Relaxed structures from a DFT study of Co substituting for Si at the coincidence interface of B20 CoSi(001) with N-terminated TiN(111)

They can include metastable forms and reference structures, such as a clean host or a free molecule. Learned potentials proposed many of the starting structures, and made any amorphous part.

A slab (Co73N60Si71Ti45, net moment 7.4 μB), relaxed in r2SCAN with the first 54 atoms held:
249
Lattice="8.7644 0 0 -4.3822 13.1466 0 0 0 33.54" pbc="T T F"
Ti 0.09 1.75 12.358
Ti 4.493 4.379 12.439
Ti 5.977 6.956 12.363
Ti 0.124 12.297 12.391
Ti 3.074 1.722 12.526
Ti 6.015 1.684 12.485
Ti -1.369 4.309 12.524
Ti 1.597 4.384 12.499
Ti 3.064 6.923 12.493
Ti 0.034 7.047 12.517
Ti 1.582 9.596 12.526
Ti 4.477 9.56 12.533
Ti -2.784 12.291 12.535
Ti -1.312 9.662 12.608
Ti 3.059 12.15 12.653
N 1.532 2.603 13.435
N 5.948 5.239 13.408
N 1.576 13.132 13.424
N 3.077 0.031 13.474
N 4.574 2.638 13.506
N 7.462 2.602 13.509
N 3.011 5.203 13.504
N 0.084 5.272 13.478
N 4.559 7.703 13.53
N 0.142 0.105 13.58
N -1.406 7.953 13.558
N 3.033 10.432 13.644
N 0.186 10.664 13.57
N 1.567 7.877 13.677
N -2.846 10.471 13.704
Co 2.188 0.262 15.104
Si 5.294 2.733 15.118
Si 1.304 2.799 15.143
Si 5.327 7.133 15.095
Co -2.133 9.058 15.113
Co 2.132 9.245 15.105
Si 0.887 11.247 15.142
Co 6.234 0.248 15.21
Si -0.209 4.94 15.222
Co 2.172 4.979 15.244
Co 6.237 5.01 15.233
Si 1.281 7.085 15.272
Si -3.098 11.272 15.275
Si 8.546 0.301 15.36
Co 7.627 2.656 15.5
Co 3.392 11.308 16.004
Si 4.17 0.264 16.083
Si 4.188 4.735 16.123
Si -0.113 9.065 16.114
Si 4.215 9.076 16.132
Co -0.956 6.961 16.166
Co 3.294 2.582 16.253
Co 3.347 6.999 16.317
Co -1.056 11.274 16.318
N 0.122 0.021 6.531
N 3.042 0.026 6.529
N 5.965 0.025 6.524
N 1.582 2.661 6.504
N 4.502 2.661 6.503
N 7.426 2.661 6.5
N 0.123 5.304 6.514
N 3.039 5.304 6.512
N 5.963 5.306 6.503
N -1.339 7.935 6.531
N 1.583 7.93 6.54
N 4.499 7.934 6.536
N -2.802 10.549 6.55
N 0.122 10.549 6.544
N 3.043 10.546 6.552
Ti 1.579 0.946 7.276
Ti 4.505 0.944 7.272
Ti 7.428 0.946 7.271
Ti 0.122 3.581 7.26
Ti 3.042 3.582 7.263
Ti 5.963 3.582 7.252
Ti -1.34 6.212 7.279
Ti 1.581 6.21 7.294
Ti 4.503 6.208 7.279
Ti -2.804 8.829 7.312
Ti 0.123 8.83 7.309
Ti 3.042 8.832 7.323
Ti -1.34 11.456 7.306
Ti 1.583 11.459 7.309
Ti 4.502 11.454 7.323
N 0.121 1.744 8.816
N 3.043 1.745 8.82
N 5.964 1.741 8.814
N -1.342 4.372 8.8
N 1.583 4.371 8.813
N 4.5 4.38 8.802
N 0.119 7.015 8.837
N 3.034 7.011 8.837
N 5.969 7.016 8.82
N 0.123 12.251 8.842
N 3.047 12.251 8.844
N -1.337 9.64 8.859
N 1.577 9.633 8.869
N 4.504 9.639 8.858
N -2.802 12.255 8.854
Ti 3.028 0 9.935
Ti 1.578 2.637 9.912
Ti 4.504 2.636 9.935
Ti 7.42 2.666 9.882
Ti 3.038 5.276 9.928
Ti 5.96 5.293 9.919
Ti 1.61 13.14 9.945
Ti 0.119 5.291 9.973
Ti -1.337 7.916 9.954
Ti 1.584 7.895 10.007
Ti 4.485 7.902 9.986
Ti -2.807 10.496 10.02
Ti 0.127 10.52 9.97
Ti 3.053 10.496 10.022
Ti -4.267 13.12 9.984
N 0.106 3.502 11.142
N 5.969 3.494 11.139
N 1.592 0.863 11.187
N 4.505 0.898 11.166
N 7.428 0.865 11.156
N 3.038 3.496 11.169
N -1.326 6.144 11.161
N 1.559 6.131 11.203
N 4.488 6.108 11.163
N -2.799 8.778 11.224
N 0.11 8.78 11.246
N -1.351 11.396 11.216
N 1.608 11.383 11.21
N 3.036 8.729 11.258
N 4.5 11.371 11.272
Co 1.009 1.595 17.077
Co 5.558 1.697 17.28
Si 6.505 3.891 17.303
Si 1.96 3.914 17.409
Co 1.143 6.013 17.409
Si -2.329 8.254 17.446
Co -3.235 10.38 17.395
Co 1.187 10.423 17.412
Si 2.046 12.642 17.381
Si -2.401 12.691 17.405
Co 5.551 6.049 17.459
Si 2.024 8.309 17.489
Si 7.748 1.695 18.057
Si -0.957 6.026 18.233
Si 3.407 1.667 18.255
Co 4.328 3.82 18.326
Si 3.412 6.058 18.331
Si -0.954 10.438 18.341
Si 3.386 10.484 18.255
Co -0.091 12.607 18.332
Co 4.275 12.585 18.307
Co -0.116 3.779 18.355
Co -0.088 8.191 18.351
Co 4.301 8.221 18.368
Co 6.481 0.381 19.543
Co 2.058 0.377 19.567
Si 1.2 2.48 19.609
Si 5.615 2.481 19.591
Co 2.074 4.725 19.586
Co 6.477 4.721 19.555
Co -2.298 9.126 19.612
Co 2.083 9.141 19.622
Si -3.172 11.278 19.647
Si 1.222 11.288 19.648
Si 1.217 6.875 19.663
Si 5.61 6.88 19.667
Si 4.222 0.324 20.447
Si 8.596 0.327 20.432
Co 3.347 2.543 20.481
Co 7.711 2.558 20.493
Si -0.156 4.689 20.462
Si 4.228 4.681 20.463
Co -1.027 6.922 20.518
Co 3.356 6.93 20.526
Si -0.154 9.072 20.485
Si 4.223 9.09 20.483
Co -1.024 11.33 20.525
Co 3.356 11.329 20.51
Co 1.152 1.635 21.773
Co 5.552 1.615 21.774
Si 2.029 3.866 21.826
Si 6.418 3.868 21.842
Co 1.162 6.011 21.796
Co 5.543 6.003 21.791
Si -2.346 8.258 21.848
Si 2.038 8.26 21.846
Co -3.221 10.409 21.794
Co 1.166 10.411 21.793
Si -2.359 12.643 21.828
Si 2.049 12.646 21.837
Si 3.406 1.695 22.64
Si -0.974 10.446 22.648
Si 7.794 1.679 22.651
Co -0.114 3.826 22.702
Co 4.274 3.825 22.704
Si -0.977 6.062 22.652
Si 3.408 6.068 22.656
Co -0.104 8.207 22.707
Co 4.277 8.212 22.711
Si 3.413 10.455 22.661
Co -0.091 12.608 22.721
Co 4.275 12.594 22.709
Co 2.094 0.386 23.947
Co 6.48 0.381 23.993
Si 1.199 2.52 24.035
Co 2.098 4.756 23.969
Co 6.473 4.754 23.981
Co -2.283 9.138 23.98
Co 2.101 9.136 23.983
Si 1.22 11.273 24.049
Si 5.582 2.511 24.054
Si 1.206 6.894 24.052
Si 5.586 6.898 24.056
Si -3.168 11.302 24.094
Co -1.005 11.288 24.835
Si 4.175 0.322 24.894
Si 8.641 0.293 24.891
Co 7.721 2.545 24.878
Co 3.321 2.568 24.862
Si -0.163 4.697 24.862
Si 4.217 4.696 24.867
Co -1.044 6.916 24.869
Co 3.337 6.92 24.876
Si -0.154 9.063 24.862
Si 4.221 9.072 24.87
Co 3.336 11.306 24.892
Co 5.565 1.616 26.154
Co 1.185 1.658 26.159
Co 1.193 5.994 26.15
Co 5.575 5.987 26.153
Co -3.199 10.339 26.157
Co 1.188 10.368 26.158
Si 6.452 3.848 26.429
Si 2.073 3.87 26.441
Si -2.319 8.206 26.419
Si 2.062 8.224 26.42
Co -2.249 12.639 26.362
Si 2.067 12.611 26.401
Si 3.405 1.623 27.039
Si 7.794 1.635 27.043
Co -0.127 3.804 26.992
Co 4.256 3.785 26.992
Si -0.952 6.006 27.038
Si 3.434 5.99 27.043
Co -0.134 8.175 26.989
Co 4.247 8.152 26.997
Si -0.985 10.38 27.003
Co -0.089 12.545 27.038
Co 4.218 12.553 27.009
Si 3.422 10.358 27.056

A slab (Co73N60Si71Ti45, net moment 5.4 μB), relaxed in r2SCAN with the first 54 atoms held:
249
Lattice="8.7644 0 0 -4.3822 13.1466 0 0 0 33.54" pbc="T T F"
Ti 0.09 1.75 12.358
Ti 4.493 4.379 12.439
Ti 5.977 6.956 12.363
Ti 0.124 12.297 12.391
Ti 3.074 1.722 12.526
Ti 6.015 1.684 12.485
Ti -1.369 4.309 12.524
Ti 1.597 4.384 12.499
Ti 3.064 6.923 12.493
Ti 0.034 7.047 12.517
Ti 1.582 9.596 12.526
Ti 4.477 9.56 12.533
Ti -2.784 12.291 12.535
Ti -1.312 9.662 12.608
Ti 3.059 12.15 12.653
N 1.532 2.603 13.435
N 5.948 5.239 13.408
N 1.576 13.132 13.424
N 3.077 0.031 13.474
N 4.574 2.638 13.506
N 7.462 2.602 13.509
N 3.011 5.203 13.504
N 0.084 5.272 13.478
N 4.559 7.703 13.53
N 0.142 0.105 13.58
N -1.406 7.953 13.558
N 3.033 10.432 13.644
N 0.186 10.664 13.57
N 1.567 7.877 13.677
N -2.846 10.471 13.704
Co 2.188 0.262 15.104
Si 5.294 2.733 15.118
Si 1.304 2.799 15.143
Si 5.327 7.133 15.095
Co -2.133 9.058 15.113
Co 2.132 9.245 15.105
Si 0.887 11.247 15.142
Co 6.234 0.248 15.21
Si -0.209 4.94 15.222
Co 2.172 4.979 15.244
Co 6.237 5.01 15.233
Si 1.281 7.085 15.272
Si -3.098 11.272 15.275
Si 8.546 0.301 15.36
Co 7.627 2.656 15.5
Co 3.392 11.308 16.004
Si 4.17 0.264 16.083
Si 4.188 4.735 16.123
Si -0.113 9.065 16.114
Si 4.215 9.076 16.132
Co -0.956 6.961 16.166
Co 3.294 2.582 16.253
Co 3.347 6.999 16.317
Co -1.056 11.274 16.318
N 0.122 0.02 6.531
N 3.042 0.025 6.529
N 5.964 0.024 6.524
N 1.582 2.66 6.505
N 4.502 2.66 6.503
N 7.426 2.66 6.5
N 0.123 5.303 6.514
N 3.039 5.303 6.512
N 5.963 5.305 6.503
N -1.339 7.934 6.531
N 1.583 7.929 6.54
N 4.499 7.933 6.536
N -2.802 10.549 6.55
N 0.122 10.548 6.544
N 3.043 10.545 6.552
Ti 1.579 0.945 7.276
Ti 4.505 0.943 7.272
Ti 7.427 0.945 7.271
Ti 0.122 3.58 7.26
Ti 3.042 3.582 7.263
Ti 5.963 3.581 7.252
Ti -1.34 6.211 7.279
Ti 1.58 6.209 7.294
Ti 4.503 6.207 7.279
Ti -2.804 8.828 7.312
Ti 0.122 8.829 7.309
Ti 3.041 8.831 7.323
Ti -1.34 11.455 7.306
Ti 1.583 11.458 7.309
Ti 4.502 11.453 7.323
N 0.121 1.744 8.816
N 3.042 1.744 8.82
N 5.964 1.741 8.814
N -1.342 4.372 8.8
N 1.583 4.37 8.813
N 4.5 4.379 8.802
N 0.119 7.014 8.837
N 3.034 7.011 8.837
N 5.969 7.016 8.82
N 0.123 12.251 8.842
N 3.046 12.251 8.844
N -1.337 9.639 8.859
N 1.577 9.632 8.869
N 4.504 9.639 8.858
N -2.802 12.255 8.854
Ti 3.027 -0.001 9.935
Ti 1.578 2.636 9.912
Ti 4.504 2.636 9.935
Ti 7.42 2.665 9.882
Ti 3.038 5.275 9.928
Ti 5.96 5.293 9.919
Ti 1.61 13.14 9.945
Ti 0.119 5.29 9.973
Ti -1.337 7.916 9.954
Ti 1.584 7.895 10.007
Ti 4.485 7.901 9.986
Ti -2.807 10.495 10.02
Ti 0.126 10.52 9.97
Ti 3.053 10.496 10.022
Ti -4.267 13.119 9.984
N 0.106 3.502 11.142
N 5.969 3.494 11.139
N 1.592 0.863 11.187
N 4.505 0.898 11.166
N 7.428 0.864 11.156
N 3.038 3.496 11.169
N -1.326 6.144 11.161
N 1.559 6.131 11.203
N 4.488 6.108 11.163
N -2.799 8.778 11.224
N 0.11 8.78 11.246
N -1.351 11.396 11.216
N 1.608 11.383 11.21
N 3.036 8.729 11.258
N 4.5 11.37 11.272
Co 1.008 1.595 17.076
Co 5.558 1.698 17.28
Si 6.506 3.892 17.303
Si 1.959 3.913 17.409
Co 1.143 6.013 17.409
Si -2.33 8.253 17.446
Co -3.235 10.38 17.393
Co 1.187 10.422 17.411
Si 2.046 12.642 17.381
Si -2.401 12.691 17.404
Co 5.551 6.048 17.46
Si 2.024 8.308 17.489
Si 7.748 1.697 18.059
Si -0.957 6.025 18.233
Si 3.408 1.667 18.256
Co 4.329 3.821 18.328
Si 3.412 6.057 18.331
Si -0.955 10.437 18.34
Si 3.386 10.483 18.254
Co -0.091 12.607 18.332
Co 4.275 12.584 18.307
Co -0.116 3.782 18.353
Co -0.088 8.189 18.352
Co 4.299 8.219 18.368
Co 6.481 0.382 19.541
Co 2.06 0.377 19.565
Si 1.198 2.48 19.609
Si 5.618 2.484 19.593
Co 2.074 4.724 19.587
Co 6.48 4.724 19.558
Co -2.298 9.123 19.611
Co 2.083 9.139 19.622
Si -3.173 11.276 19.646
Si 1.221 11.287 19.646
Si 1.215 6.873 19.665
Si 5.609 6.879 19.668
Si 4.225 0.324 20.449
Si 8.596 0.329 20.43
Co 3.341 2.544 20.479
Co 7.721 2.563 20.492
Si -0.153 4.688 20.468
Si 4.226 4.68 20.466
Co -1.026 6.917 20.522
Co 3.352 6.926 20.528
Si -0.156 9.071 20.484
Si 4.221 9.085 20.483
Co -1.026 11.326 20.519
Co 3.353 11.328 20.507
Co 1.156 1.634 21.777
Co 5.553 1.635 21.766
Si 2.027 3.864 21.836
Co 1.161 6.01 21.803
Co 5.548 6.001 21.789
Si -2.346 8.253 21.845
Co -3.219 10.402 21.79
Co 1.162 10.405 21.791
Si -2.354 12.646 21.828
Si 2.041 12.652 21.824
Si 6.422 3.868 21.851
Si 2.037 8.255 21.85
Si 3.405 1.682 22.633
Si 7.791 1.686 22.644
Co -0.107 3.829 22.717
Co 4.267 3.816 22.694
Si -0.974 6.058 22.663
Si 3.407 6.056 22.659
Co -0.106 8.212 22.712
Co 4.275 8.205 22.709
Si -0.978 10.456 22.651
Si 3.408 10.451 22.651
Co -0.103 12.598 22.693
Co 4.276 12.596 22.696
Co 2.096 0.374 23.97
Co 6.48 0.372 23.975
Si 5.593 2.514 24.044
Co 2.089 4.749 23.986
Co 6.476 4.751 23.993
Co -2.28 9.134 23.983
Co 2.101 9.137 23.986
Si -3.176 11.276 24.048
Si 1.213 11.284 24.046
Si 1.199 2.511 24.053
Si 1.206 6.888 24.062
Si 5.589 6.889 24.052
Si -0.155 9.093 24.847
Si 4.226 0.314 24.852
Si 8.605 0.301 24.857
Co 3.338 2.529 24.867
Co 7.725 2.529 24.876
Si -0.189 4.705 24.917
Si 4.21 4.672 24.852
Co -1.017 6.944 24.863
Co 3.337 6.924 24.88
Si 4.233 9.069 24.867
Co -1.037 11.312 24.865
Co 3.346 11.293 24.87
Co 1.202 1.588 26.149
Co 5.587 1.607 26.146
Co 5.503 5.965 26.134
Co 1.205 10.366 26.15
Co 1.194 6 26.175
Co -3.164 10.359 26.155
Si 2.064 3.834 26.402
Si 6.444 3.837 26.421
Si -2.304 8.191 26.381
Si 2.098 8.225 26.442
Si -2.299 12.602 26.419
Si 2.082 12.603 26.408
Si 3.442 1.602 27.028
Si 7.816 1.57 27.03
Co -0.105 3.727 27.014
Co 4.242 3.772 26.996
Co -1.079 5.915 27.03
Si 3.395 5.983 27.038
Co 4.277 8.149 26.998
Co -0.083 8.204 26.985
Si -0.94 10.403 27.024
Si 3.455 10.363 27.036
Co 4.271 12.528 26.98
Co -0.108 12.559 26.977

A slab (Co73N60Si71Ti45, net moment 8.7 μB), relaxed in r2SCAN with the first 54 atoms held:
249
Lattice="8.7644 0 0 -4.3822 13.1466 0 0 0 33.54" pbc="T T F"
Ti 0.09 1.75 12.358
Ti 4.493 4.379 12.439
Ti 5.977 6.956 12.363
Ti 0.124 12.297 12.391
Ti 3.074 1.722 12.526
Ti 6.015 1.684 12.485
Ti -1.369 4.309 12.524
Ti 1.597 4.384 12.499
Ti 3.064 6.923 12.493
Ti 0.034 7.047 12.517
Ti 1.582 9.596 12.526
Ti 4.477 9.56 12.533
Ti -2.784 12.291 12.535
Ti -1.312 9.662 12.608
Ti 3.059 12.15 12.653
N 1.532 2.603 13.435
N 5.948 5.239 13.408
N 1.576 13.132 13.424
N 3.077 0.031 13.474
N 4.574 2.638 13.506
N 7.462 2.602 13.509
N 3.011 5.203 13.504
N 0.084 5.272 13.478
N 4.559 7.703 13.53
N 0.142 0.105 13.58
N -1.406 7.953 13.558
N 3.033 10.432 13.644
N 0.186 10.664 13.57
N 1.567 7.877 13.677
N -2.846 10.471 13.704
Co 2.188 0.262 15.104
Si 5.294 2.733 15.118
Si 1.304 2.799 15.143
Si 5.327 7.133 15.095
Co -2.133 9.058 15.113
Co 2.132 9.245 15.105
Si 0.887 11.247 15.142
Co 6.234 0.248 15.21
Si -0.209 4.94 15.222
Co 2.172 4.979 15.244
Co 6.237 5.01 15.233
Si 1.281 7.085 15.272
Si -3.098 11.272 15.275
Si 8.546 0.301 15.36
Co 7.627 2.656 15.5
Co 3.392 11.308 16.004
Si 4.17 0.264 16.083
Si 4.188 4.735 16.123
Si -0.113 9.065 16.114
Si 4.215 9.076 16.132
Co -0.956 6.961 16.166
Co 3.294 2.582 16.253
Co 3.347 6.999 16.317
Co -1.056 11.274 16.318
N 0.122 0.02 6.531
N 3.042 0.025 6.529
N 5.964 0.024 6.525
N 1.582 2.66 6.505
N 4.502 2.66 6.504
N 7.425 2.66 6.5
N 0.123 5.303 6.514
N 3.039 5.303 6.512
N 5.963 5.305 6.504
N -1.339 7.934 6.531
N 1.583 7.929 6.54
N 4.499 7.933 6.536
N -2.802 10.549 6.549
N 0.122 10.548 6.544
N 3.043 10.545 6.552
Ti 1.579 0.945 7.276
Ti 4.505 0.943 7.272
Ti 7.427 0.945 7.271
Ti 0.122 3.58 7.26
Ti 3.042 3.582 7.264
Ti 5.963 3.581 7.252
Ti -1.34 6.211 7.279
Ti 1.58 6.209 7.294
Ti 4.503 6.207 7.28
Ti -2.804 8.828 7.311
Ti 0.122 8.829 7.309
Ti 3.041 8.831 7.323
Ti -1.34 11.455 7.306
Ti 1.583 11.458 7.309
Ti 4.502 11.453 7.323
N 0.121 1.744 8.816
N 3.042 1.744 8.82
N 5.964 1.74 8.814
N -1.342 4.372 8.8
N 1.583 4.37 8.813
N 4.5 4.379 8.802
N 0.119 7.014 8.837
N 3.034 7.011 8.837
N 5.969 7.016 8.82
N 0.123 12.251 8.842
N 3.046 12.251 8.844
N -1.337 9.64 8.859
N 1.577 9.632 8.869
N 4.504 9.639 8.858
N -2.802 12.255 8.854
Ti 3.027 -0.001 9.935
Ti 1.578 2.636 9.912
Ti 4.504 2.636 9.935
Ti 7.42 2.665 9.882
Ti 3.038 5.275 9.928
Ti 5.96 5.293 9.919
Ti 1.61 13.14 9.946
Ti 0.119 5.29 9.973
Ti -1.337 7.916 9.954
Ti 1.584 7.895 10.007
Ti 4.485 7.901 9.986
Ti -2.807 10.495 10.019
Ti 0.126 10.52 9.97
Ti 3.053 10.496 10.022
Ti -4.267 13.119 9.984
N 0.106 3.502 11.142
N 5.969 3.494 11.139
N 1.592 0.863 11.187
N 4.505 0.898 11.166
N 7.428 0.864 11.156
N 3.038 3.496 11.169
N -1.326 6.144 11.161
N 1.559 6.131 11.203
N 4.488 6.108 11.163
N -2.799 8.778 11.224
N 0.11 8.78 11.246
N -1.351 11.396 11.216
N 1.608 11.383 11.21
N 3.036 8.729 11.258
N 4.5 11.371 11.272
Co 1.008 1.594 17.074
Co 5.558 1.697 17.277
Si 6.504 3.892 17.3
Si 1.962 3.916 17.407
Co 1.145 6.016 17.409
Si -2.33 8.252 17.448
Co -3.235 10.379 17.395
Co 1.186 10.421 17.413
Si 2.045 12.64 17.381
Si -2.401 12.691 17.405
Co 5.55 6.049 17.461
Si 2.026 8.309 17.492
Si 7.747 1.695 18.052
Si -0.956 6.029 18.231
Si 3.408 1.664 18.253
Co -0.115 3.781 18.345
Co 4.327 3.822 18.323
Si 3.412 6.061 18.335
Si -0.956 10.436 18.342
Si 3.385 10.481 18.256
Co -0.092 12.604 18.332
Co 4.274 12.581 18.307
Co -0.085 8.192 18.354
Co 4.298 8.218 18.372
Co 6.482 0.382 19.539
Co 6.481 4.721 19.548
Co 2.057 0.375 19.565
Si 1.199 2.48 19.601
Si 5.617 2.484 19.585
Co 2.073 4.729 19.583
Co -2.3 9.121 19.614
Co 2.083 9.139 19.629
Si -3.174 11.273 19.647
Si 1.22 11.286 19.649
Si 1.223 6.878 19.669
Si 5.609 6.878 19.672
Si 4.223 0.32 20.447
Si 8.594 0.327 20.427
Co 3.339 2.537 20.471
Co 7.725 2.567 20.485
Si -0.154 4.696 20.452
Si 4.227 4.682 20.456
Co -1.02 6.924 20.517
Si -0.158 9.075 20.488
Si 4.22 9.081 20.488
Co -1.032 11.324 20.524
Co 3.354 11.328 20.513
Co 3.354 6.924 20.557
Co 1.145 1.635 21.77
Co 5.545 1.637 21.754
Si 2.031 3.866 21.816
Si 6.416 3.861 21.829
Co 1.15 6.004 21.811
Co 5.551 5.991 21.793
Co -3.228 10.395 21.801
Co 1.158 10.409 21.795
Si -2.359 12.647 21.826
Si 2.035 12.658 21.828
Si -2.348 8.246 21.852
Si 2.039 8.258 21.866
Si 3.402 1.673 22.628
Si 7.772 1.687 22.633
Co -0.091 3.821 22.715
Co 4.25 3.804 22.652
Si 3.447 6.037 22.711
Si -0.976 6.087 22.661
Co -0.121 8.223 22.725
Co 4.297 8.209 22.737
Si -0.979 10.463 22.662
Si 3.403 10.46 22.658
Co -0.106 12.599 22.696
Co 4.268 12.605 22.696
Co 6.542 4.753 23.949
Co 2.086 0.366 23.966
Co 6.464 0.404 23.98
Si 1.21 2.502 24.038
Co 2.059 4.761 23.965
Co -2.29 9.146 23.982
Co 2.088 9.16 23.986
Si 5.544 2.575 24.079
Si 5.552 6.827 24.107
Si 1.187 6.915 24.064
Si -3.181 11.29 24.052
Si 1.201 11.3 24.056
Co 3.327 2.498 24.848
Si 4.22 0.327 24.859
Si 8.594 0.323 24.856
Co 7.707 2.565 24.852
Si -0.151 4.717 24.879
Co 4.279 4.753 24.892
Co -1.056 6.96 24.889
Co 3.299 6.994 24.896
Si -0.161 9.094 24.882
Si 4.216 9.107 24.876
Co -1.045 11.317 24.879
Co 3.336 11.324 24.872
Co 1.196 1.612 26.136
Co 5.593 1.615 26.162
Co 1.215 6.016 26.16
Co -3.182 10.395 26.158
Co 1.199 10.403 26.159
Si 2.112 3.865 26.344
Co 5.675 6.064 26.272
Si 6.443 3.861 26.398
Si 2.073 8.266 26.422
Si -2.31 12.622 26.42
Si 2.073 12.627 26.416
Si -2.302 8.268 26.455
Si 3.429 1.602 27.037
Si 7.825 1.635 27.029
Co -0.095 3.793 26.968
Si 3.469 5.973 26.99
Co -0.106 8.193 27.016
Co 4.259 8.201 27.009
Si 3.436 10.409 27.042
Co -0.121 12.565 26.991
Co 4.26 12.573 26.987
Co 4.27 3.743 27.078
Si -0.896 6.005 27.073
Si -0.939 10.397 27.051
